Relaxed structures from a DFT study of Ti on Si's site at the Frank partial of interstitial type in Si (Fd-3m)

They can include metastable forms and reference structures, such as a clean host or a free molecule. Learned potentials proposed many of the starting structures, and made any amorphous part.

The defect in the dipole's cell (Si623Ti, charge -2), relaxed in r2SCAN:
624
Lattice="20.0514 -20.3168 -0.0005 20.2121 20.3168 -0.0013 0 0 15.3992" pbc="T T T"
Si 25.351 -12.402 0.017
Si 25.37 -10.061 0.049
Si 18.646 -9.754 0.019
Si 14.113 -9.143 0.007
Si 20.897 -9.01 0.035
Si 14.137 -6.754 0.043
Si 25.575 6.787 0.027
Si 18.807 9.02 0.032
Si 21.056 9.769 0.011
Si 14.338 12.392 0.017
Si 27.655 -9.537 0.089
Si 27.655 -7.16 0.096
Si 20.93 -6.658 0.069
Si 29.917 -6.578 0.1
Si 23.212 -5.974 0.083
Si 16.373 -5.888 0.063
Si 29.962 -4.184 0.119
Si 23.27 -3.596 0.114
Si 16.393 -3.51 0.111
Si 25.569 -2.91 0.125
Si 11.807 -2.803 0.118
Si 18.673 -2.735 0.115
Ti 30.358 -0.092 0.086
Si 21.054 2.748 0.109
Si 27.934 2.887 0.08
Si 23.332 3.527 0.093
Si 16.461 3.603 0.128
Si 23.343 5.908 0.051
Si 16.504 5.978 0.09
Si 9.778 6.555 0.124
Si 18.783 6.668 0.067
Si 12.044 7.136 0.109
Si 12.041 9.516 0.09
Si 14.326 10.049 0.051
Si 25.61 -0.485 0.185
Si 18.728 -0.364 0.176
Si 21.006 0.376 0.167
Si 14.173 2.895 0.159
Si 9.757 4.16 0.172
Si 27.844 0.392 0.269
Si 14.183 0.476 0.273
Si 11.92 -0.292 0.425
Si 8.292 -1.336 1.476
Si 31.51 1.585 1.539
Si 6.003 -1.137 1.603
Si 33.713 -1.126 1.683
Si 5.941 1.125 1.659
Si 33.735 1.147 1.689
Si 3.829 1.952 1.747
Si 37.78 1.98 1.747
Si 22.07 18.35 1.74
Si 19.718 -19.146 1.763
Si 6.394 -4.765 1.843
Si 8.513 -3.63 1.843
Si 35.829 -1.943 1.77
Si 22.131 16.007 1.838
Si 19.919 19.157 1.763
Si 24.109 -16.066 1.874
Si 17.545 -15.992 1.85
Si 19.742 -15.205 1.864
Si 26.439 -13.258 1.941
Si 13.093 -13.143 1.883
Si 19.745 -12.872 1.903
Si 15.273 -12.194 1.899
Si 21.982 -12.147 1.92
Si 15.276 -9.842 1.931
Si 10.807 -9.553 1.897
Si 17.506 -9.002 1.948
Si 10.866 -7.18 1.891
Si 33.345 -4.773 1.924
Si 35.629 -4.248 1.88
Si 31.222 3.822 1.907
Si 6.356 4.734 1.899
Si 33.342 4.864 1.865
Si 28.84 7.234 1.889
Si 22.207 9.03 1.938
Si 28.894 9.605 1.894
Si 24.436 9.887 1.919
Si 17.709 12.154 1.917
Si 24.443 12.246 1.885
Si 19.944 12.882 1.896
Si 26.627 13.226 1.867
Si 19.936 15.215 1.857
Si 28.741 -10.451 2.019
Si 22.009 -9.811 1.957
Si 24.286 -9.188 1.976
Si 31.003 -7.507 2.017
Si 24.317 -6.824 2.006
Si 17.528 -6.642 1.984
Si 26.599 -6.214 2.022
Si 12.982 -6.013 1.972
Si 19.792 -5.875 1.997
Si 26.653 -3.81 2.049
Si 12.978 -3.582 2.033
Si 19.833 -3.512 2.033
Si 22.125 -2.787 2.041
Si 15.238 -2.727 2.043
Si 24.501 2.745 2.016
Si 19.898 3.528 2.03
Si 26.749 3.624 2
Si 19.928 5.892 1.994
Si 26.733 6.055 1.957
Si 13.112 6.203 2.038
Si 22.191 6.666 1.973
Si 15.394 6.822 2.012
Si 8.693 7.488 2.034
Si 15.415 9.185 1.979
Si 17.691 9.817 1.954
Si 10.957 10.435 2.018
Si 13.26 13.228 1.956
Si 28.941 -3.195 2.094
Si 22.179 -0.411 2.079
Si 24.467 0.345 2.102
Si 17.585 0.424 2.108
Si 17.609 2.799 2.054
Si 10.793 3.153 2.132
Si 13.074 3.797 2.075
Si 15.317 -0.335 2.169
Si 28.924 -0.776 2.329
Si 10.874 0.718 2.426
Si 8.818 -0.065 3.339
Si 30.925 0.134 3.294
Si 5.023 -1.926 3.551
Si 32.542 -1.573 3.616
Si 7.137 1.594 3.583
Si 34.69 1.955 3.62
Si 20.736 -18.345 3.696
Si 2.865 -1.161 3.657
Si 36.833 -1.141 3.692
Si 2.825 1.153 3.673
Si 36.83 1.175 3.694
Si 18.918 18.353 3.7
Si 20.819 -16.002 3.785
Si 23.038 -15.267 3.803
Si 16.467 -15.215 3.787
Si 23.073 -12.953 3.842
Si 16.427 -12.892 3.821
Si 18.641 -12.092 3.834
Si 11.952 -10.206 3.827
Si 9.715 -6.529 3.806
Si 5.188 -4.216 3.759
Si 9.738 -4.143 3.792
Si 32.252 -3.869 3.82
Si 7.44 3.877 3.821
Si 29.955 4.234 3.824
Si 34.514 4.248 3.78
Si 29.976 6.607 3.823
Si 32.116 7.752 3.81
Si 25.593 9.18 3.848
Si 27.746 10.258 3.82
Si 21.059 12.111 3.825
Si 27.798 12.619 3.799
Si 23.273 12.92 3.807
Si 16.619 12.955 3.843
Si 23.23 15.242 3.769
Si 16.648 15.27 3.806
Si 18.863 16.009 3.783
Si 25.354 -12.398 3.867
Si 25.374 -10.055 3.9
Si 18.649 -9.751 3.87
Si 27.66 -9.528 3.94
Si 14.112 -9.143 3.859
Si 20.899 -9.007 3.885
Si 27.663 -7.147 3.948
Si 14.138 -6.753 3.894
Si 20.931 -6.656 3.919
Si 23.212 -5.972 3.933
Si 16.374 -5.887 3.913
Si 27.92 2.844 3.929
Si 23.336 3.523 3.937
Si 23.343 5.906 3.899
Si 16.504 5.978 3.939
Si 18.783 6.668 3.916
Si 25.572 6.788 3.879
Si 18.807 9.02 3.882
Si 12.041 9.515 3.94
Si 21.057 9.769 3.861
Si 14.328 10.04 3.908
Si 14.343 12.379 3.877
Si 29.931 -6.577 3.963
Si 29.945 -4.184 4.004
Si 23.267 -3.594 3.962
Si 16.395 -3.509 3.96
Si 25.558 -2.89 3.978
Si 11.807 -2.803 3.969
Si 18.676 -2.735 3.961
Si 18.739 -0.364 4.017
Si 21.023 0.375 4.001
Si 21.057 2.748 3.954
Si 14.173 2.894 4.008
Si 16.461 3.603 3.976
Si 9.756 4.159 4.023
Si 9.777 6.554 3.975
Si 12.043 7.135 3.96
Si 25.582 -0.467 4.061
Si 14.182 0.476 4.12
Si 27.861 0.311 4.166
Si 11.92 -0.292 4.273
Si 8.288 -1.336 5.327
Si 31.377 1.365 5.34
Si 5.998 -1.136 5.456
Si 5.932 1.125 5.515
Si 33.666 1.161 5.498
Si 19.743 -19.147 5.632
Si 35.83 -1.941 5.617
Si 33.722 -1.103 5.556
Si 3.816 1.951 5.606
Si 37.815 1.985 5.63
Si 22.075 18.349 5.597
Si 19.926 19.157 5.624
Si 24.108 -16.067 5.726
Si 17.555 -15.988 5.708
Si 19.749 -15.202 5.718
Si 13.071 -13.19 5.73
Si 15.255 -12.218 5.748
Si 10.867 -7.18 5.742
Si 6.394 -4.764 5.694
Si 33.33 -4.732 5.748
Si 35.624 -4.245 5.725
Si 8.512 -3.629 5.694
Si 31.187 3.665 5.704
Si 6.355 4.734 5.749
Si 33.302 4.8 5.707
Si 24.443 12.248 5.736
Si 19.945 12.882 5.748
Si 26.627 13.226 5.72
Si 19.939 15.214 5.712
Si 22.133 16.007 5.691
Si 26.439 -13.257 5.791
Si 19.749 -12.87 5.755
Si 21.985 -12.145 5.771
Si 15.267 -9.86 5.781
Si 22.011 -9.81 5.807
Si 10.804 -9.552 5.751
Si 24.287 -9.186 5.826
Si 17.498 -9.011 5.797
Si 17.522 -6.649 5.834
Si 12.981 -6.012 5.822
Si 19.787 -5.88 5.847
Si 19.928 5.892 5.842
Si 26.727 6.043 5.806
Si 22.19 6.665 5.821
Si 28.827 7.241 5.752
Si 22.207 9.029 5.788
Si 15.417 9.18 5.833
Si 28.89 9.61 5.75
Si 17.692 9.816 5.806
Si 24.435 9.889 5.77
Si 17.71 12.152 5.77
Si 13.254 13.256 5.792
Si 28.743 -10.449 5.869
Si 31.006 -7.51 5.874
Si 24.315 -6.822 5.855
Si 26.596 -6.206 5.874
Si 26.637 -3.799 5.901
Si 12.979 -3.582 5.883
Si 19.827 -3.516 5.882
Si 28.913 -3.155 5.948
Si 22.117 -2.79 5.89
Si 15.239 -2.727 5.892
Si 22.156 -0.414 5.934
Si 17.587 0.423 5.949
Si 24.486 2.741 5.87
Si 17.609 2.798 5.901
Si 19.898 3.527 5.877
Si 26.74 3.605 5.853
Si 13.075 3.796 5.924
Si 13.113 6.2 5.887
Si 15.395 6.819 5.864
Si 8.693 7.489 5.884
Si 10.96 10.431 5.87
Si 15.319 -0.335 6.014
Si 24.429 0.343 5.964
Si 10.794 3.152 5.981
Si 28.84 -0.71 6.202
Si 10.879 0.717 6.275
Si 8.823 -0.065 7.186
Si 30.851 0.088 7.205
Si 5.02 -1.925 7.406
Si 7.144 1.595 7.428
Si 32.522 -1.577 7.475
Si 2.862 -1.16 7.516
Si 36.816 -1.14 7.549
Si 2.817 1.153 7.54
Si 36.775 1.175 7.531
Si 34.618 1.945 7.462
Si 20.726 -18.347 7.574
Si 20.819 -16.004 7.641
Si 16.453 -15.224 7.636
Si 5.187 -4.214 7.61
Si 9.741 -4.143 7.641
Si 29.96 4.175 7.647
Si 34.494 4.24 7.629
Si 23.23 15.244 7.622
Si 18.856 16.012 7.632
Si 18.905 18.357 7.554
Si 23.038 -15.268 7.654
Si 23.072 -12.954 7.694
Si 16.418 -12.9 7.67
Si 25.353 -12.399 7.717
Si 18.633 -12.098 7.683
Si 11.951 -10.22 7.674
Si 25.373 -10.056 7.749
Si 18.644 -9.756 7.719
Si 14.108 -9.15 7.708
Si 20.894 -9.012 7.735
Si 14.136 -6.759 7.743
Si 9.715 -6.528 7.656
Si 32.249 -3.871 7.67
Si 7.442 3.878 7.67
Si 23.339 5.906 7.75
Si 29.983 6.564 7.656
Si 25.569 6.784 7.727
Si 32.111 7.733 7.657
Si 18.808 9.018 7.732
Si 25.592 9.177 7.696
Si 21.057 9.768 7.711
Si 27.744 10.258 7.674
Si 21.059 12.111 7.676
Si 14.338 12.397 7.718
Si 27.799 12.619 7.651
Si 23.272 12.921 7.658
Si 16.617 12.958 7.692
Si 16.64 15.274 7.655
Si 27.659 -9.528 7.789
Si 27.657 -7.147 7.798
Si 20.925 -6.661 7.769
Si 29.922 -6.567 7.807
Si 23.205 -5.976 7.783
Si 16.371 -5.891 7.762
Si 29.937 -4.169 7.844
Si 23.252 -3.6 7.815
Si 16.392 -3.512 7.809
Si 25.537 -2.893 7.833
Si 11.809 -2.802 7.818
Si 18.67 -2.737 7.811
Si 20.995 0.374 7.849
Si 21.048 2.746 7.805
Si 27.898 2.822 7.791
Si 23.325 3.525 7.789
Si 16.464 3.6 7.826
Si 16.506 5.974 7.789
Si 9.779 6.554 7.823
Si 18.784 6.666 7.766
Si 12.046 7.132 7.809
Si 12.044 9.51 7.789
Si 14.326 10.052 7.752
Si 25.53 -0.47 7.928
Si 18.722 -0.366 7.866
Si 14.175 2.893 7.857
Si 9.757 4.159 7.871
Si 14.188 0.476 7.97
Si 11.925 -0.292 8.122
Si 27.79 0.297 8.052
Si 8.295 -1.335 9.174
Si 31.346 1.346 9.223
Si 6.007 -1.136 9.304
Si 33.69 -1.104 9.428
Si 5.948 1.125 9.362
Si 33.633 1.158 9.372
Si 19.679 -19.146 9.491
Si 6.395 -4.762 9.543
Si 8.514 -3.629 9.542
Si 35.804 -1.936 9.475
Si 3.837 1.952 9.453
Si 37.726 1.973 9.498
Si 22.128 16.009 9.541
Si 22.058 18.352 9.451
Si 19.903 19.158 9.483
Si 24.111 -16.065 9.576
Si 17.537 -15.998 9.559
Si 19.736 -15.209 9.568
Si 26.44 -13.257 9.64
Si 13.065 -13.201 9.581
Si 19.74 -12.877 9.605
Si 15.248 -12.225 9.598
Si 21.977 -12.151 9.621
Si 15.263 -9.866 9.63
Si 10.804 -9.56 9.596
Si 17.493 -9.016 9.647
Si 10.867 -7.186 9.588
Si 33.324 -4.73 9.604
Si 35.618 -4.242 9.577
Si 31.174 3.651 9.553
Si 6.357 4.735 9.599
Si 33.29 4.787 9.562
Si 28.84 7.211 9.594
Si 22.207 9.029 9.638
Si 28.896 9.588 9.592
Si 24.434 9.889 9.617
Si 17.708 12.155 9.62
Si 24.443 12.247 9.584
Si 19.943 12.884 9.598
Si 26.626 13.229 9.568
Si 13.251 13.257 9.642
Si 19.933 15.217 9.561
Si 28.742 -10.451 9.717
Si 22.005 -9.815 9.657
Si 24.282 -9.191 9.676
Si 31.003 -7.511 9.716
Si 24.308 -6.828 9.705
Si 17.518 -6.654 9.683
Si 26.589 -6.213 9.725
Si 12.981 -6.015 9.671
Si 19.781 -5.885 9.697
Si 26.628 -3.806 9.749
Si 12.979 -3.583 9.732
Si 19.819 -3.522 9.733
Si 22.105 -2.796 9.743
Si 15.238 -2.728 9.742
Si 24.472 2.74 9.721
Si 19.897 3.527 9.73
Si 26.727 3.609 9.705
Si 19.927 5.891 9.694
Si 26.724 6.041 9.654
Si 13.114 6.199 9.737
Si 22.189 6.665 9.673
Si 15.395 6.82 9.71
Si 8.694 7.489 9.732
Si 15.417 9.182 9.676
Si 17.691 9.817 9.655
Si 10.959 10.43 9.713
Si 28.903 -3.16 9.795
Si 22.116 -0.418 9.783
Si 24.369 0.343 9.811
Si 17.587 0.422 9.806
Si 17.609 2.797 9.754
Si 10.795 3.152 9.831
Si 13.076 3.795 9.774
Si 15.319 -0.336 9.867
Si 28.822 -0.717 10.047
Si 10.881 0.717 10.124
Si 8.826 -0.067 11.037
Si 30.797 0.114 11.123
Si 5.027 -1.926 11.25
Si 32.474 -1.564 11.349
Si 7.15 1.594 11.28
Si 20.737 -18.346 11.397
Si 2.87 -1.16 11.357
Si 36.776 -1.142 11.418
Si 2.826 1.153 11.372
Si 36.677 1.172 11.417
Si 34.48 1.907 11.401
Si 18.875 18.361 11.411
Si 20.818 -16.004 11.487
Si 23.037 -15.268 11.502
Si 16.436 -15.237 11.486
Si 23.07 -12.955 11.542
Si 16.408 -12.911 11.52
Si 18.624 -12.105 11.533
Si 11.951 -10.22 11.521
Si 9.716 -6.53 11.502
Si 5.187 -4.215 11.459
Si 9.74 -4.144 11.489
Si 32.24 -3.868 11.524
Si 7.443 3.878 11.52
Si 29.969 4.158 11.511
Si 34.477 4.216 11.486
Si 29.991 6.55 11.51
Si 32.11 7.734 11.508
Si 25.592 9.181 11.543
Si 27.748 10.255 11.513
Si 21.058 12.111 11.525
Si 27.8 12.617 11.494
Si 23.272 12.919 11.506
Si 16.613 12.96 11.542
Si 23.23 15.242 11.468
Si 16.636 15.277 11.506
Si 18.851 16.014 11.482
Si 25.352 -12.401 11.565
Si 25.37 -10.059 11.598
Si 18.638 -9.763 11.568
Si 27.656 -9.535 11.637
Si 14.108 -9.151 11.557
Si 20.889 -9.018 11.584
Si 27.655 -7.156 11.646
Si 14.136 -6.759 11.592
Si 20.919 -6.667 11.618
Si 29.922 -6.584 11.65
Si 23.198 -5.985 11.633
Si 16.371 -5.891 11.613
Si 27.891 2.824 11.633
Si 23.328 3.526 11.645
Si 23.341 5.908 11.601
Si 16.504 5.977 11.639
Si 18.784 6.667 11.616
Si 25.57 6.79 11.574
Si 18.807 9.019 11.582
Si 12.042 9.513 11.637
Si 21.056 9.769 11.561
Si 14.327 10.044 11.597
Si 14.338 12.386 11.562
Si 29.933 -4.195 11.679
Si 23.246 -3.61 11.665
Si 16.392 -3.512 11.66
Si 25.53 -2.91 11.684
Si 11.809 -2.802 11.667
Si 18.671 -2.737 11.665
Si 25.468 -0.491 11.749
Si 18.725 -0.366 11.726
Si 21.001 0.375 11.716
Si 21.051 2.747 11.66
Si 14.174 2.894 11.708
Si 16.462 3.602 11.677
Si 9.758 4.159 11.721
Si 9.779 6.554 11.673
Si 12.045 7.134 11.657
Si 27.686 0.296 11.83
Si 14.186 0.476 11.822
Si 11.924 -0.292 11.973
Si 8.294 -1.337 13.024
Si 6.006 -1.136 13.152
Si 5.943 1.125 13.209
Si 19.717 -19.149 13.314
Si 35.734 -1.924 13.336
Si 33.594 -1.113 13.339
Si 33.384 1.148 13.313
Si 31.02 1.219 13.33
Si 3.83 1.951 13.297
Si 37.777 1.976 13.304
Si 22.072 18.348 13.29
Si 19.922 19.157 13.315
Si 24.11 -16.066 13.424
Si 17.542 -15.997 13.403
Si 19.738 -15.207 13.415
Si 13.063 -13.199 13.431
Si 15.246 -12.222 13.447
Si 10.806 -9.555 13.443
Si 10.866 -7.181 13.437
Si 6.395 -4.766 13.391
Si 33.331 -4.76 13.439
Si 35.612 -4.238 13.425
Si 8.514 -3.631 13.391
Si 31.184 3.586 13.407
Si 6.356 4.734 13.448
Si 33.273 4.789 13.407
Si 28.842 7.227 13.435
Si 28.895 9.6 13.437
Si 24.443 12.246 13.434
Si 19.943 12.883 13.446
Si 26.628 13.225 13.415
Si 19.934 15.216 13.408
Si 22.13 16.006 13.388
Si 26.438 -13.259 13.49
Si 19.742 -12.876 13.452
Si 21.978 -12.152 13.469
Si 15.265 -9.863 13.479
Si 22.004 -9.817 13.506
Si 24.28 -9.196 13.525
Si 17.495 -9.013 13.497
Si 17.521 -6.651 13.534
Si 12.981 -6.014 13.52
Si 19.785 -5.882 13.548
Si 26.742 3.627 13.55
Si 19.928 5.892 13.544
Si 26.73 6.055 13.499
Si 22.19 6.666 13.524
Si 22.207 9.03 13.488
Si 15.415 9.185 13.527
Si 17.691 9.817 13.504
Si 24.436 9.888 13.467
Si 17.708 12.153 13.467
Si 13.251 13.237 13.483
Si 28.74 -10.453 13.567
Si 31 -7.514 13.567
Si 24.306 -6.834 13.553
Si 26.586 -6.227 13.574
Si 26.64 -3.827 13.593
Si 12.978 -3.582 13.582
Si 19.825 -3.518 13.585
Si 28.911 -3.171 13.61
Si 22.115 -2.792 13.596
Si 15.238 -2.728 13.593
Si 28.858 -0.719 13.647
Si 22.144 -0.415 13.649
Si 24.49 2.746 13.575
Si 17.608 2.799 13.604
Si 19.897 3.528 13.582
Si 13.075 3.797 13.624
Si 13.113 6.202 13.587
Si 15.394 6.822 13.561
Si 8.692 7.487 13.582
Si 10.956 10.429 13.563
Si 15.317 -0.335 13.719
Si 24.412 0.347 13.675
Si 17.584 0.423 13.659
Si 10.794 3.153 13.681
Si 10.879 0.718 13.975
Si 8.823 -0.067 14.886
Si 5.026 -1.927 15.099
Si 7.145 1.594 15.128
Si 34.596 1.941 15.137
Si 20.737 -18.347 15.242
Si 2.868 -1.161 15.205
Si 36.809 -1.145 15.232
Si 2.826 1.152 15.221
Si 36.759 1.171 15.21
Si 18.901 18.357 15.24
Si 20.818 -16.004 15.334
Si 16.446 -15.224 15.331
Si 5.188 -4.216 15.307
Si 9.739 -4.144 15.34
Si 32.389 -1.666 15.255
Si 34.487 4.238 15.319
Si 27.799 12.617 15.345
Si 23.23 15.242 15.318
Si 16.638 15.274 15.35
Si 18.854 16.012 15.329
Si 23.037 -15.269 15.351
Si 23.07 -12.956 15.391
Si 16.418 -12.899 15.366
Si 18.634 -12.097 15.381
Si 11.954 -10.206 15.371
Si 9.716 -6.53 15.353
Si 32.288 -3.958 15.391
Si 7.441 3.878 15.37
Si 30.009 4.216 15.35
Si 29.995 6.591 15.355
Si 32.118 7.754 15.357
Si 25.593 9.179 15.395
Si 27.749 10.255 15.365
Si 21.059 12.111 15.374
Si 23.273 12.919 15.356
Si 16.615 12.959 15.389
